Relaxed structures: Fm-3m PbS(100) on Fd-3m ZnFe2O4(100)

2 cells of PbS(100) on 1 of ZnFe2O4(100), with [010] along [011]; the film is strained by +0.5% and −0.4% in the plane and +0.2% along its normal. The learned potential PET-MAD placed the film on the substrate, for up to three pairs of terminations. DFT then relaxed up to 6 Å on each side of the interface, with the rest of the substrate held and the rest of the film rigid, and the same atoms of each slab alone.

The strained slab of Fm-3m PbS(100) alone (16 Pb and 16 S atoms), relaxed in r2SCAN+rVV10:
32
Lattice="5.9471 0 0 0.0505 5.9469 0 0 0 34.56" pbc="T T F"
S 0.412 1.778 6.94
Pb 3.489 1.787 6.911
Pb 0.449 4.82 6.914
S 3.533 4.832 6.937
Pb 0.466 1.815 9.728
S 3.447 1.817 9.695
S 0.496 4.793 9.697
Pb 3.475 4.796 9.728
S 0.467 1.824 12.815
Pb 3.44 1.824 12.815
Pb 0.492 4.797 12.815
S 3.465 4.797 12.815
Pb 0.467 1.824 15.793
S 3.44 1.824 15.793
S 0.492 4.797 15.793
Pb 3.465 4.797 15.793
S 0.467 1.824 18.771
Pb 3.44 1.824 18.771
Pb 0.492 4.797 18.771
S 3.465 4.797 18.771
Pb 0.467 1.824 21.75
S 3.44 1.824 21.75
S 0.492 4.797 21.75
Pb 3.465 4.797 21.75
S 0.473 1.817 24.901
Pb 3.444 1.821 24.859
Pb 0.496 4.795 24.859
S 3.471 4.79 24.901
S 3.448 1.815 27.632
S 0.499 4.789 27.632
Pb 0.466 1.82 27.675
Pb 3.464 4.793 27.675

The interface (22 Fe, 44 O, 16 Pb, 16 S and 11 Zn atoms), relaxed in r2SCAN+rVV10:
109
Lattice="5.9471 0 0 0.0505 5.9469 0 0 0 60.48" pbc="T T F"
O 5.778 0.849 7.105
O 3 5.7 7.119
Fe 1.456 0.475 7.474
Zn 4.453 0.049 8.162
O 1.553 1.63 9.198
O 1.465 4.218 9.258
O 4.436 1.71 9.431
Fe 0.049 2.93 9.402
Fe 2.948 3.03 9.436
O 4.504 4.283 9.365
Zn 1.542 5.878 10.368
O 5.821 2.955 11.344
Fe 4.457 1.495 11.399
O 3.144 3.003 11.36
Fe 4.516 4.465 11.383
O 3.123 0.002 11.47
O 5.849 5.944 11.467
Zn 1.504 2.974 12.443
Fe 0 0 13.448
Fe 2.974 0 13.448
O 4.468 1.364 13.364
O 4.503 4.583 13.364
O 1.495 1.364 13.531
O 1.529 4.583 13.531
Zn 4.486 2.973 14.494
O 0.123 0.004 15.457
Fe 1.499 1.487 15.541
Fe 1.525 4.46 15.541
O 2.901 5.943 15.457
O 0.148 2.977 15.625
O 2.876 2.97 15.625
Zn 4.46 0 16.588
O 1.504 1.609 17.551
Fe 0.025 2.973 17.635
Fe 2.999 2.973 17.635
O 1.52 4.338 17.551
O 4.478 1.609 17.719
O 4.494 4.338 17.719
Zn 1.487 0 18.682
O 3.122 2.977 19.645
O 5.85 2.97 19.645
Fe 4.473 1.487 19.729
Fe 4.498 4.46 19.729
O 3.096 0.004 19.812
O 5.875 5.943 19.812
Zn 1.512 2.973 20.775
O 4.468 1.364 21.738
O 4.503 4.583 21.738
Fe 0 0 21.822
Fe 2.974 0 21.822
O 1.495 1.364 21.906
O 1.529 4.583 21.906
Zn 4.486 2.973 22.869
O 0.123 0.004 23.832
O 2.901 5.943 23.832
Fe 1.499 1.487 23.916
Fe 1.525 4.46 23.916
O 0.148 2.977 24
O 2.876 2.97 24
Zn 4.461 0.004 24.921
O 1.504 1.603 25.946
O 1.523 4.345 25.946
O 4.505 1.613 26.042
Fe 0.052 2.99 26.034
Fe 2.99 2.963 25.998
O 4.478 4.341 26.046
Zn 1.574 5.944 27.083
Fe 4.473 1.468 27.991
O 5.791 2.998 28.018
Fe 4.401 4.524 27.987
O 3.207 0.073 28.073
O 3.152 2.962 28.052
O 5.873 5.849 28.242
Zn 1.522 2.99 29.201
Fe 0.628 5.801 30.041
O 2.011 4.611 30.128
O 0.74 1.65 30.306
S 5.441 5.083 31.933
Pb 5.915 2.201 32.428
Pb 2.711 5.011 32.358
S 2.776 2.303 32.691
Pb 2.867 2.277 35.464
S 5.844 2.325 35.597
Pb 5.809 5.241 35.64
S 2.954 5.262 35.592
S 2.867 2.295 38.494
Pb 5.84 2.295 38.494
Pb 2.892 5.269 38.494
S 5.866 5.269 38.494
Pb 2.867 2.295 41.472
S 5.84 2.295 41.472
S 2.892 5.269 41.472
Pb 5.866 5.269 41.472
S 2.867 2.295 44.451
Pb 5.84 2.295 44.451
Pb 2.892 5.269 44.451
S 5.866 5.269 44.451
Pb 2.867 2.295 47.429
S 5.84 2.295 47.429
S 2.892 5.269 47.429
Pb 5.866 5.269 47.429
Pb 5.844 2.293 50.538
Pb 2.896 5.266 50.538
S 2.873 2.288 50.581
S 5.872 5.261 50.581
S 5.848 2.287 53.311
S 2.9 5.26 53.311
Pb 2.866 2.291 53.354
Pb 5.865 5.265 53.354

The slab of Fd-3m ZnFe2O4(100) alone (22 Fe, 44 O and 11 Zn atoms), relaxed in r2SCAN+rVV10:
77
Lattice="5.9471 0 0 0.0505 5.9469 0 0 0 38.4" pbc="T T F"
O 5.778 0.849 7.622
O 3 5.7 7.636
Fe 1.456 0.475 7.991
Zn 4.453 0.049 8.679
O 1.553 1.63 9.715
O 1.465 4.218 9.775
O 4.436 1.71 9.948
Fe 0.049 2.93 9.919
O 4.504 4.283 9.883
Fe 2.948 3.03 9.953
Zn 1.542 5.878 10.885
Fe 4.457 1.495 11.916
O 3.144 3.003 11.877
O 5.821 2.955 11.861
Fe 4.516 4.465 11.9
O 3.123 0.002 11.987
O 5.849 5.944 11.984
Zn 1.504 2.974 12.96
O 4.468 1.364 13.881
O 4.503 4.583 13.881
Fe 0 0 13.965
Fe 2.974 0 13.965
O 1.495 1.364 14.048
O 1.529 4.583 14.048
Zn 4.486 2.973 15.011
O 0.123 0.004 15.974
O 2.901 5.943 15.974
Fe 1.499 1.487 16.058
O 0.148 2.977 16.142
O 2.876 2.97 16.142
Fe 1.525 4.46 16.058
Zn 4.46 0 17.105
O 1.504 1.609 18.068
O 1.52 4.338 18.068
O 4.478 1.609 18.236
Fe 0.025 2.973 18.152
Fe 2.999 2.973 18.152
O 4.494 4.338 18.236
Zn 1.487 0 19.199
Fe 4.473 1.487 20.246
O 3.122 2.977 20.162
O 5.85 2.97 20.162
Fe 4.498 4.46 20.246
O 3.096 0.004 20.329
O 5.875 5.943 20.329
Zn 1.512 2.973 21.293
Fe 0 0 22.339
Fe 2.974 0 22.339
O 4.468 1.364 22.256
O 4.503 4.583 22.256
O 1.495 1.364 22.423
O 1.529 4.583 22.423
Zn 4.486 2.973 23.386
O 0.123 0.004 24.349
O 2.901 5.943 24.349
Fe 1.499 1.487 24.433
Fe 1.525 4.46 24.433
O 0.148 2.977 24.517
O 2.876 2.97 24.517
Zn 4.46 0.006 25.439
O 1.5 4.319 26.444
O 1.502 1.626 26.454
O 4.479 1.592 26.601
Fe 3.001 2.967 26.577
Fe 5.963 2.971 26.559
O 4.483 4.366 26.607
Zn 1.513 5.939 27.436
Fe 4.458 1.485 28.573
O 3.145 3.022 28.614
O 5.787 2.984 28.581
Fe 4.485 4.553 28.556
O 3.049 0.011 28.771
O 5.893 5.927 28.759
Zn 1.495 3.016 29.809
Fe 1.478 0.064 30.076
O 1.339 1.535 30.936
O 1.517 4.521 30.909
